Relaxed structures: Fm-3m Al(110) on I-42m Ag2BaGeS4(100)

10 cells of Al(110) on 2 of Ag2BaGeS4(100), with [001] along [001]; the film is strained by +0.6% and −3.1% in the plane and +1.2% along its normal. The learned potential PET-MAD placed the film on the substrate, for up to three pairs of terminations. DFT then relaxed up to 6 Å on each side of the interface, with the rest of the substrate held and the rest of the film rigid, and the same atoms of each slab alone.

The interface (Ag28Al90Ba14Ge14S56), relaxed in r2SCAN+rVV10:
202
Lattice="0 8.0011 0 -13.6251 0 0 0 0 50.4" pbc="T T F"
S -12.39 2.613 7.038
S -5.578 2.613 7.038
S -8.054 5.387 7.039
S -1.241 5.387 7.039
Ge -6.815 4.001 8.229
Ge -0.003 4.001 8.229
Ag -10.371 2.575 8.437
Ag -3.558 2.575 8.437
Ag -10.072 5.416 8.437
Ag -3.26 5.416 8.437
Ba -13.621 7.997 8.471
Ba -6.809 7.997 8.471
S -8.172 2.768 9.565
S -1.36 2.768 9.565
S -12.269 5.232 9.565
S -5.457 5.232 9.565
S -11.53 1.252 10.54
S -4.718 1.252 10.54
S -8.907 6.751 10.539
S -2.095 6.751 10.539
Ge -10.219 0.001 11.811
Ge -3.406 0.001 11.811
Ag -6.853 1.869 11.765
Ag -0.04 1.869 11.765
Ag -13.59 6.132 11.767
Ag -6.777 6.132 11.767
Ba -10.217 4.003 11.855
Ba -3.405 4.003 11.855
S -8.925 1.251 13.109
S -2.113 1.251 13.109
S -11.512 6.75 13.109
S -4.7 6.75 13.109
S -12.332 2.75 13.929
S -5.519 2.75 13.929
S -8.106 5.252 13.929
S -1.293 5.252 13.929
Ba -6.813 0 15.222
Ba 0 0 15.222
Ag -10.219 2 15.222
Ag -3.406 2 15.222
Ge -6.813 4.001 15.222
Ge 0 4.001 15.222
Ag -10.219 6.001 15.222
Ag -3.406 6.001 15.222
S -8.106 2.75 16.516
S -1.293 2.75 16.516
S -12.332 5.252 16.516
S -5.519 5.252 16.516
S -11.512 1.251 17.335
S -4.7 1.251 17.335
S -8.925 6.75 17.335
S -2.113 6.75 17.335
Ge -10.219 0 18.629
Ge -3.406 0 18.629
Ag -6.813 2 18.629
Ag 0 2 18.629
Ba -10.219 4.001 18.629
Ba -3.406 4.001 18.629
Ag -6.813 6.001 18.629
Ag 0 6.001 18.629
S -8.925 1.251 19.922
S -2.113 1.251 19.922
S -11.512 6.75 19.922
S -4.7 6.75 19.922
S -12.332 2.75 20.742
S -5.519 2.75 20.742
S -8.106 5.252 20.742
S -1.293 5.252 20.742
Ba -6.813 0 22.035
Ba 0 0 22.035
Ag -10.219 2 22.035
Ag -3.406 2 22.035
Ge -6.813 4.001 22.035
Ge 0 4.001 22.035
Ag -10.219 6.001 22.035
Ag -3.406 6.001 22.035
S -8.106 2.75 23.328
S -1.293 2.75 23.328
S -12.332 5.252 23.328
S -5.519 5.252 23.328
S -11.512 1.251 24.148
S -4.7 1.251 24.148
S -8.925 6.75 24.148
S -2.113 6.75 24.148
Ag -6.877 1.522 25.396
Ag -0.043 1.576 25.389
Ba -10.219 3.987 25.424
Ag -6.683 6.328 25.371
Ag -13.575 6.41 25.355
Ge -3.383 0.018 25.468
Ba -3.454 3.983 25.457
Ge -10.242 7.968 25.462
S -2.122 1.317 26.736
S -11.508 6.67 26.733
S -8.971 1.254 26.78
S -4.603 6.752 26.775
S -8.029 5.266 27.313
S -12.114 2.541 27.643
S -1.325 5.093 27.601
S -5.483 2.526 27.8
Ba -0.038 7.866 28.646
Ge -13.575 3.758 28.729
Ge -6.852 4.041 28.658
Ba -6.911 7.875 28.72
Ag -10.452 1.553 29.365
Ag -2.79 5.081 29.681
S -5.349 5.322 29.796
Ag -4.237 2.179 30.029
S -1.301 2.437 30
S -8.502 3.384 30.096
S -12.563 5.271 30.135
Ag -9.668 7.434 30.958
Al -8.425 1.659 31.821
Al -8.476 5.213 31.809
Al -11.249 1.471 31.938
Al -0.33 1.621 32.041
Al -5.747 1.509 32.1
Al -11.153 5.444 32.126
Al -5.772 5.42 32.072
Al -0.318 5.457 32.056
Al -3.042 1.465 32.216
Al -2.999 5.518 32.193
Al -7.189 7.439 33.255
Al -12.588 7.481 33.333
Al -9.848 3.417 33.397
Al -4.438 7.451 33.421
Al -1.629 7.529 33.408
Al -12.567 3.489 33.468
Al -7.1 3.488 33.486
Al -4.386 3.526 33.492
Al -1.657 3.502 33.52
Al -9.856 7.514 33.556
Al -11.224 1.478 34.889
Al -8.452 1.463 34.89
Al -5.777 1.454 34.894
Al -0.291 1.461 34.92
Al -11.197 5.518 34.934
Al -8.487 5.51 34.867
Al -5.789 5.518 34.942
Al -3.042 1.465 34.963
Al -3.011 5.527 34.951
Al -0.288 5.523 34.952
Al -12.56 3.497 36.346
Al -9.832 3.497 36.301
Al -7.129 3.489 36.348
Al -4.404 3.485 36.323
Al -1.663 3.482 36.339
Al -4.403 7.502 36.345
Al -12.557 7.503 36.358
Al -9.833 7.508 36.382
Al -7.126 7.494 36.357
Al -1.668 7.49 36.364
Al -11.205 1.493 37.82
Al -8.48 1.493 37.82
Al -5.755 1.493 37.82
Al -3.03 1.493 37.82
Al -0.305 1.493 37.82
Al -11.205 5.494 37.82
Al -8.48 5.494 37.82
Al -5.755 5.494 37.82
Al -3.03 5.494 37.82
Al -0.305 5.494 37.82
Al -12.568 3.492 39.272
Al -9.843 3.492 39.272
Al -7.118 3.492 39.272
Al -4.393 3.492 39.272
Al -1.668 3.492 39.272
Al -12.568 7.493 39.272
Al -9.843 7.493 39.272
Al -7.118 7.493 39.272
Al -4.393 7.493 39.272
Al -1.668 7.493 39.272
Al -11.205 1.493 40.655
Al -8.48 1.493 40.655
Al -5.755 1.493 40.655
Al -3.03 1.493 40.655
Al -0.305 1.493 40.655
Al -11.205 5.494 40.655
Al -8.48 5.494 40.655
Al -5.755 5.494 40.655
Al -3.03 5.494 40.655
Al -0.305 5.494 40.655
Al -12.569 3.493 42.131
Al -9.844 3.493 42.131
Al -7.118 3.493 42.131
Al -4.393 3.493 42.131
Al -1.668 3.493 42.131
Al -12.569 7.494 42.131
Al -9.844 7.494 42.131
Al -7.118 7.494 42.131
Al -4.393 7.494 42.131
Al -1.668 7.494 42.131
Al -11.207 1.495 43.475
Al -8.482 1.495 43.475
Al -5.757 1.495 43.475
Al -3.032 1.495 43.475
Al -0.307 1.495 43.475
Al -11.207 5.496 43.475
Al -8.482 5.496 43.475
Al -5.757 5.496 43.475
Al -3.032 5.496 43.475
Al -0.307 5.496 43.475

The strained slab of Fm-3m Al(110) alone (Al90), relaxed in r2SCAN+rVV10:
90
Lattice="0 8.0011 0 -13.6251 0 0 0 0 25.6" pbc="T T F"
Al -11.198 1.482 7.086
Al -8.473 1.483 7.086
Al -5.748 1.483 7.086
Al -3.023 1.483 7.086
Al -0.298 1.482 7.086
Al -11.199 5.483 7.086
Al -8.473 5.483 7.086
Al -5.748 5.483 7.086
Al -3.023 5.483 7.085
Al -0.298 5.483 7.086
Al -12.561 3.483 8.4
Al -9.836 3.483 8.4
Al -7.111 3.483 8.4
Al -4.386 3.483 8.4
Al -1.661 3.483 8.4
Al -12.561 7.483 8.4
Al -9.836 7.483 8.4
Al -7.111 7.483 8.4
Al -4.386 7.483 8.4
Al -1.661 7.483 8.4
Al -11.198 1.482 9.892
Al -8.473 1.482 9.892
Al -5.748 1.482 9.892
Al -3.023 1.482 9.892
Al -0.298 1.482 9.892
Al -11.198 5.483 9.892
Al -8.473 5.483 9.892
Al -5.748 5.483 9.892
Al -3.023 5.483 9.892
Al -0.298 5.483 9.892
Al -12.561 3.483 11.309
Al -9.836 3.483 11.309
Al -7.111 3.483 11.309
Al -4.386 3.483 11.309
Al -1.661 3.483 11.309
Al -12.561 7.483 11.309
Al -9.836 7.483 11.309
Al -7.111 7.483 11.309
Al -4.386 7.483 11.309
Al -1.661 7.483 11.309
Al -11.199 1.482 12.795
Al -8.473 1.482 12.795
Al -5.748 1.482 12.795
Al -3.023 1.482 12.795
Al -0.298 1.482 12.795
Al -11.199 5.483 12.795
Al -8.473 5.483 12.795
Al -5.748 5.483 12.795
Al -3.023 5.483 12.795
Al -0.298 5.483 12.795
Al -12.561 3.482 14.248
Al -9.836 3.482 14.248
Al -7.111 3.482 14.248
Al -4.386 3.482 14.248
Al -1.661 3.482 14.248
Al -12.561 7.482 14.248
Al -9.836 7.482 14.248
Al -7.111 7.482 14.248
Al -4.386 7.482 14.248
Al -1.661 7.482 14.248
Al -11.198 1.482 15.63
Al -8.473 1.482 15.63
Al -5.748 1.482 15.63
Al -3.023 1.482 15.63
Al -0.298 1.482 15.63
Al -11.198 5.483 15.63
Al -8.473 5.483 15.63
Al -5.748 5.483 15.63
Al -3.023 5.483 15.63
Al -0.298 5.483 15.63
Al -12.562 3.483 17.106
Al -9.837 3.483 17.106
Al -7.112 3.483 17.106
Al -4.386 3.483 17.106
Al -1.661 3.483 17.106
Al -12.562 7.483 17.106
Al -9.837 7.483 17.106
Al -7.112 7.483 17.106
Al -4.386 7.483 17.106
Al -1.661 7.483 17.106
Al -11.2 1.484 18.45
Al -8.475 1.484 18.45
Al -5.75 1.484 18.45
Al -3.025 1.484 18.45
Al -0.3 1.484 18.45
Al -11.2 5.485 18.45
Al -8.475 5.485 18.45
Al -5.75 5.485 18.45
Al -3.025 5.485 18.45
Al -0.3 5.485 18.45
